Relaxed surfaces of Dy2Te4O11 (C2/c)

Miller indices refer to the conventional cell with roughly a = 12.4 Å, b = 5.1 Å, c = 16.0 Å, beta = 106.1°. A slab's termination, or an adsorbate's site, needn't be the most stable one. Unless it was free, the lattice is the bulk crystal's, which may come from another functional.

A (001) slab (8 Dy, 44 O and 16 Te atoms), relaxed in r2SCAN:
68
Lattice="5.123 0 0 0 12.3849 0 0 0 30.8667" pbc="T T F"
O 2.942 11.096 8.145
Te 3.782 0.337 8.396
Te 1.546 7.103 8.635
O 4.865 7.278 8.915
O 2.324 1.302 8.981
O 2.186 8.707 9.46
Te 1.023 10.43 9.483
O 4.898 2.552 9.604
Te 3.729 3.984 9.617
O 4.738 12.229 10.036
O 2.179 6.168 10.12
O 4.932 9.579 10.694
O 2.382 3.433 10.799
O 4.616 5.157 10.812
O 1.973 11.345 10.8
Dy 1.249 1.366 10.937
Dy 3.936 7.509 11.032
Dy 3.843 11.087 12.064
O 3.122 1.079 12.218
Dy 1.302 4.89 12.153
O 0.596 7.245 12.289
O 2.782 9.007 12.296
O 0.23 2.831 12.399
O 0.405 0.125 13.018
O 3.029 6.323 13.042
Te 3.995 2.134 13.495
Te 1.477 8.375 13.494
O 0.309 9.869 13.483
O 2.896 3.695 13.551
O 2.824 11.277 14.098
O 0.317 5.094 14.179
Te 3.72 5.559 14.645
Te 1.12 11.761 14.611
O 1.789 1.09 15.433
O 4.399 7.282 15.433
Te 3.72 9.005 16.221
Te 1.12 2.803 16.255
O 0.317 9.47 16.687
O 2.824 3.287 16.769
O 2.896 10.869 17.316
Te 3.995 0.045 17.371
O 0.309 4.695 17.383
Te 1.477 6.189 17.372
O 0.405 2.054 17.849
O 3.029 8.241 17.825
O 0.23 11.733 18.468
O 3.122 1.1 18.649
O 2.782 5.557 18.57
O 0.596 7.319 18.578
Dy 1.302 9.674 18.714
Dy 3.843 3.477 18.803
Dy 3.936 7.055 19.835
Dy 1.249 0.813 19.929
O 1.973 3.219 20.067
O 4.616 9.407 20.055
O 2.382 11.131 20.067
O 4.932 4.985 20.172
O 2.179 8.396 20.746
O 4.738 2.335 20.83
Te 3.729 10.58 21.249
O 4.898 12.012 21.263
Te 1.023 4.134 21.383
O 2.186 5.857 21.407
O 2.324 0.877 21.886
O 4.865 7.286 21.952
Te 1.546 7.461 22.232
Te 3.782 1.842 22.471
O 2.942 3.468 22.722

A (001) slab (4 Dy, 22 O and 8 Te atoms), relaxed in r2SCAN:
34
Lattice="5.123 0 0 -2.5615 6.1924 0 0 0 29.7355" pbc="T T F"
O -0.24 2.121 6.651
O -1.385 5.701 6.838
Dy 3.513 3.613 7.544
Te 0.55 0.941 7.862
O 2.112 1.977 8.126
O 2.013 4.68 8.907
O -0.483 3.401 9.398
Te 1.212 3.58 10.147
O 0.673 4.988 11.376
Te 3.996 0.621 11.824
O 2.31 1.193 12.276
O -0.323 2.497 12.824
Te -1.456 4.042 12.902
O 2.156 6.119 13.431
O 2.373 3.386 14.102
O -0.541 5.131 14.119
Dy 1.294 1.317 14.303
Dy 1.268 4.876 15.433
O 3.103 1.062 15.617
O 0.189 2.806 15.633
O 0.405 0.073 16.305
Te 4.018 2.15 16.834
O 2.884 3.696 16.912
O 0.252 4.999 17.46
Te -1.435 5.571 17.912
O 1.889 1.204 18.36
Te 1.349 2.613 19.589
O 3.044 2.791 20.337
O 0.549 1.513 20.829
O 0.449 4.216 21.609
Te 2.011 5.251 21.874
Dy -0.952 2.58 22.192
O 3.946 0.491 22.898
O 2.801 4.071 23.084

A (101) slab (12 Dy, 66 O and 24 Te atoms), relaxed in r2SCAN:
102
Lattice="5.123 0 0 0 22.8344 0 0 0 27.9164" pbc="T T F"
Te 1.349 4.036 7.65
Te 1.213 15.453 7.65
O 2.394 5.555 7.744
O 0.167 16.972 7.744
O 2.377 2.834 8.662
O 0.185 14.251 8.662
O 5.077 4.419 8.847
O 0.266 8.049 8.766
O 2.607 15.836 8.847
O 2.295 19.466 8.766
Te 1.516 0.687 9.123
O 4.977 1.469 9.123
Te 1.045 12.104 9.123
O 2.708 12.886 9.123
Dy 3.913 6.361 9.189
Dy 3.771 17.778 9.189
O 1.747 10.409 9.832
O 0.814 21.827 9.832
O 2.76 7.908 10.228
O 4.925 19.325 10.228
Te 1.053 8.609 10.347
Te 1.508 20.026 10.347
Dy 3.911 2.898 10.499
Dy 3.773 14.315 10.499
O 2.809 4.951 10.587
O 4.876 16.368 10.587
O 2.241 1.256 10.788
O 0.321 12.673 10.788
O 0.3 6.338 10.936
O 2.262 17.755 10.936
O 0.606 3.562 11.622
O 1.956 14.979 11.622
Te 1.466 5.199 11.895
Te 3.974 10.862 11.861
Te 1.096 16.617 11.895
Te 3.71 22.279 11.861
O 4.607 1.083 12.035
O 3.078 12.5 12.035
O 3.008 3.42 12.857
O 2.891 9.726 12.936
O 4.677 14.837 12.857
O 4.793 21.143 12.936
O 0.216 11.132 13.133
O 2.346 22.549 13.133
Dy 1.315 1.755 13.153
Dy 1.246 13.172 13.153
Te 3.718 7.594 13.375
Te 3.967 19.011 13.375
O 0.314 8.24 13.466
O 2.248 19.657 13.466
O 4.343 5.774 13.958
O 3.342 17.192 13.958
O 0.314 3.309 14.45
Te 3.718 3.955 14.541
O 2.248 14.726 14.45
Te 3.967 15.372 14.541
O 0.216 0.417 14.783
Dy 1.315 9.794 14.763
O 2.346 11.834 14.783
Dy 1.246 21.211 14.763
O 2.891 1.823 14.98
O 4.793 13.24 14.98
O 3.008 8.129 15.06
O 4.677 19.546 15.06
O 4.607 10.466 15.882
O 3.078 21.883 15.882
Te 1.466 6.349 16.021
Te 1.096 17.767 16.021
Te 3.974 0.687 16.055
Te 3.71 12.104 16.055
O 0.606 7.987 16.295
O 1.956 19.404 16.295
O 0.3 5.211 16.98
O 2.262 16.628 16.98
O 2.241 10.293 17.128
O 0.321 21.71 17.128
O 2.809 6.598 17.33
O 4.876 18.015 17.33
Dy 3.911 8.651 17.417
Dy 3.773 20.068 17.417
Te 1.053 2.94 17.569
Te 1.508 14.357 17.569
O 2.76 3.641 17.688
O 4.925 15.058 17.688
O 1.747 1.139 18.084
O 0.814 12.557 18.084
Dy 3.913 5.188 18.728
Dy 3.771 16.605 18.728
O 4.977 10.08 18.793
Te 1.516 10.862 18.793
O 2.708 21.497 18.793
Te 1.045 22.279 18.793
O 5.077 7.13 19.07
O 2.607 18.547 19.07
O 0.266 3.5 19.15
O 2.295 14.917 19.15
O 2.377 8.715 19.254
O 0.185 20.132 19.254
O 2.394 5.994 20.173
O 0.167 17.411 20.173
Te 1.349 7.513 20.267
Te 1.213 18.93 20.267

A (201) slab (12 Dy, 66 O and 24 Te atoms), relaxed in r2SCAN:
102
Lattice="5.123 0 0 2.5615 18.7722 0 0 0 30.2991" pbc="T T F"
O 5.536 9.246 7.565
O 3.02 10.446 7.637
Te 1.129 6.287 7.699
O 2.845 6.937 7.711
O 4.884 18.117 7.832
Te 3.833 16.624 8.104
O 5.328 1.961 8.159
O 1.578 4.554 8.381
Te 6.481 10.599 8.419
Dy 3.786 8.611 8.833
Dy 3.839 0.477 9.024
O 2.441 17.295 9.173
O 5.495 6.993 9.276
O 4.856 15.713 9.39
O 2.71 2.304 9.549
Te 0.987 2.956 9.497
O 1.948 9.458 9.805
O 2.332 14.49 10.126
Te 3.994 13.728 10.328
O 3.088 7.142 10.606
O 0.271 0.935 10.71
Te 3.995 5.52 10.741
O 5.32 18.26 10.742
O 4.613 9.665 10.763
Dy 6.398 16.21 11.146
O 3.255 12.213 11.362
Dy 1.244 8.138 11.521
O 4.724 14.662 11.814
Te 1.394 0.028 11.939
O 5.362 6.079 11.892
O 2.891 4.637 12.017
O 3.104 17.139 12.047
Te 3.964 10.563 12.291
O 2.267 9.89 12.544
O 5.393 3.335 12.772
Te 3.679 2.669 12.854
O 7.134 14.779 13.032
O 4.789 8.562 13.233
O 2.32 7.125 13.336
Te 6.257 13.136 13.268
O 5.535 17.228 13.284
O 4.334 1.002 13.801
Dy 1.283 5.117 13.758
Dy 3.847 15.689 13.97
O 2.969 3.528 14.397
O 4.905 13.713 14.447
Te 3.679 7.679 14.505
O 2.25 12.299 14.558
O 4.556 6.028 14.669
Te 6.245 18.154 14.794
O 2.841 17.496 14.899
O 4.844 10.978 15.401
Te 1.439 10.32 15.505
O 0.567 3.673 15.63
O 5.435 16.175 15.742
Te 1.444 2.023 15.794
O 2.154 6.174 15.902
O 2.78 14.761 15.852
Dy 3.837 12.785 16.329
Dy 3.84 4.585 16.541
O 5.912 8.699 16.498
O 2.803 2.576 16.963
O 2.15 11.246 17.015
Te 6.551 15.338 17.031
O 0.334 1.14 17.066
O 5.673 13.695 17.267
Te 1.444 7.032 17.446
O 4.853 6.366 17.527
O 5.418 18.584 17.755
Te 3.721 17.911 18.008
O 2.232 5.065 18.282
O 4.58 11.335 18.252
O 4.884 3.622 18.407
Te 3.729 9.674 18.36
O 2.961 13.812 18.485
Dy 3.879 1.564 18.778
O 4.429 16.261 18.937
Dy 6.41 12.263 19.153
O 0.51 0.036 19.536
Te 1.128 4.181 19.559
O 4.852 8.766 19.59
O 2.365 10.214 19.557
O 2.035 2.56 19.693
Te 3.691 14.746 19.971
O 5.352 13.984 20.173
O 3.175 0.243 20.494
O 2.413 7.397 20.75
Te 4.136 6.745 20.802
O 2.828 12.761 20.91
O 4.751 2.708 21.023
O 5.243 11.178 21.126
Dy 1.284 9.224 21.275
Dy 1.337 1.09 21.466
O 3.545 5.148 21.918
Te 6.327 17.875 21.88
O 4.918 7.741 22.14
Te 3.852 11.849 22.195
O 2.8 10.356 22.467
O 2.278 2.764 22.588
Te 3.994 3.415 22.6
O 4.71 0.455 22.734
O 4.665 18.027 22.663
